Relaxed surfaces of KSr7V4O16TeBr (P1)

Miller indices refer to the conventional cell with roughly a = 5.6 Å, b = 5.6 Å, c = 20.4 Å, alpha = 96.7°, beta = 90.2°, gamma = 118.5°. A slab's termination, or an adsorbate's site, needn't be the most stable one. Unless it was free, the lattice is the bulk crystal's, which may come from another functional.

A (001) slab (1 Br, 1 K, 16 O, 7 Sr, 1 Te and 4 V atoms), relaxed in r2SCAN with the first 16 atoms held:
30
Lattice="5.5805 0 0 2.6559 4.8909 0 0 0 33.1357" pbc="T T F"
O 6.406 2.716 13.054
Sr 3.149 1.353 13.155
O 3.709 4.547 13.359
V 6.155 2.897 14.715
O 4.638 2.274 15.191
O 6.338 4.539 15.182
O 1.838 1.975 15.422
Sr 3.307 4.525 15.781
Sr 3.417 1.289 17.307
O 4.91 3.853 17.671
O 5.973 1.266 17.934
O 2.111 3.519 17.945
V 6.156 2.912 18.375
O 3.006 1.311 19.838
Sr 3.617 4.425 19.919
O 5.853 3.109 20.028
Br 6.058 3.019 7.792
K 3.249 1.368 8.671
Sr 6.066 2.958 10.757
O 1.765 0.697 10.919
O 3.476 2.995 11.07
O 4.636 0.259 11.367
V 3.294 4.578 11.698
V 3.486 1.213 21.484
O 5.032 0.518 21.719
O 3.448 2.799 22.137
O 2.303 0.277 22.284
Sr 6.347 2.793 22.311
Sr 3.663 4.373 24.463
Te 6.418 2.739 25.398
